Relaxed structures from a DFT study of the gas-phase protolysis AlF3 + CH3CH(CH3)OH → Al(CH3CH(CH3)O)F2 + HF

They can include metastable forms and fragments. Learned potentials proposed many of the starting structures.

A free molecule (1 Al, 3 C, 2 F, 7 H and 1 O atoms, singlet), relaxed in ωB97X-D3(BJ):
14
pbc="F F F"
Al 1.958 0.364 -1.028
C -0.577 -1.397 0.28
H 0.346 -1.446 0.883
H -1.424 -1.648 0.937
H -0.522 -2.155 -0.516
C -0.746 -0.005 -0.321
H -1.681 0.018 -0.908
C -0.806 1.085 0.743
H -1.663 0.931 1.418
H 0.113 1.077 1.354
H -0.911 2.075 0.274
O 0.305 0.266 -1.244
F 2.681 0.102 0.429
F 2.927 0.733 -2.301

A free molecule (1 F and 1 H atoms, singlet), relaxed in ωB97X-D3(BJ):
2
pbc="F F F"
F 0.463 0.008 0.039
H -0.463 -0.008 -0.039

The reactants' complex (1 Al, 3 C, 3 F, 8 H and 1 O atoms, singlet), relaxed in ωB97X-D3(BJ):
16
pbc="F F F"
Al -2.145 -0.208 -0.284
F -2.769 0.781 0.892
F -1.654 -1.709 0.247
F -2.838 -0.158 -1.797
C 0.501 0.561 1.373
H -0.072 -0.318 1.705
H 1.456 0.574 1.918
H -0.063 1.469 1.628
C 0.781 0.492 -0.115
H 1.361 1.375 -0.43
C 1.46 -0.79 -0.563
H 1.622 -0.8 -1.653
H 0.85 -1.661 -0.283
H 2.444 -0.873 -0.078
O -0.518 0.627 -0.799
H -0.414 0.638 -1.761
